Relaxed structures from a DFT study of the etch step (*Si)2SiCl2 → the surface without it + SiCl2(g) (SiCl2 leaving; once the site has reacted with 1 HCl) on Si(100)-(2×1), with one H on each dimer atom

They can include metastable forms and reference structures, such as a clean host or a free molecule. Learned potentials proposed many of the starting structures, and made any amorphous part.

A slab (H24Si55), relaxed in r2SCAN+rVV10 with the first 32 atoms held:
79
Lattice="10.8715 0 0 0 10.8715 0 0 0 25" pbc="T T F"
H 0.806 0.806 6.005
H 6.239 0.804 6
H 1.912 1.912 6.005
H 7.35 1.914 6
H 3.524 3.524 6.005
H 8.957 3.522 6
H 4.63 4.63 6.005
H 10.068 4.632 6
H 0.804 6.239 6
H 6.242 6.242 6.005
H 7.348 7.348 6.005
H 1.914 7.35 6
H 3.522 8.957 6
H 8.959 8.959 6.005
H 4.632 10.068 6
H 10.066 10.066 6.005
Si 0 0 6.928
Si 5.436 0 6.928
Si 2.718 2.718 6.928
Si 8.154 2.718 6.928
Si 0 5.436 6.928
Si 5.436 5.436 6.928
Si 2.718 8.154 6.928
Si 8.154 8.154 6.928
Si 4.077 1.359 8.287
Si 9.513 1.359 8.287
Si 1.359 4.077 8.287
Si 6.795 4.077 8.287
Si 4.077 6.795 8.287
Si 9.513 6.795 8.287
Si 1.359 9.513 8.287
Si 6.795 9.513 8.287
Si 8.133 0.021 9.641
Si 5.482 2.671 9.624
Si 10.866 2.738 9.647
Si 2.685 5.469 9.639
Si -0.001 8.154 9.634
Si 5.415 8.16 9.647
Si 8.168 5.416 9.66
Si 2.738 10.857 9.66
Si 4.096 4.058 10.85
Si 9.499 9.526 10.941
Si 1.382 1.393 10.962
Si 6.761 6.772 10.962
Si 6.809 1.344 11.085
Si 9.542 4.082 11.075
Si 1.326 6.827 11.052
Si 4.071 9.483 11.075
Si 0.003 0.026 12.25
Si 2.784 2.787 12.261
Si 5.366 5.37 12.261
Si 8.128 8.15 12.25
Si 8.194 2.719 12.457
Si 0.017 5.468 12.482
Si 2.685 8.136 12.482
Si 5.434 10.831 12.457
Si 4.043 1.41 13.699
Si 9.649 1.354 13.749
Si 6.744 4.11 13.699
Si 1.675 4.272 13.703
Si 3.881 6.478 13.703
Si 9.416 6.876 13.739
Si 6.8 9.376 13.749
Si 1.278 9.609 13.739
Si 2.23 0.556 14.927
Si 0.655 2.391 14.916
Si 7.599 5.924 14.927
Si 5.763 7.498 14.916
Si 10.345 8.68 14.946
Si 8.642 10.383 14.945
Si 5.399 2.755 15.057
H 6.266 1.888 15.908
H 4.562 3.592 15.964
H 2.606 0.2 16.328
H 0.252 2.692 16.322
H 7.954 5.547 16.327
H 5.463 7.901 16.323
H 10.718 8.307 16.343
H 8.284 10.742 16.349
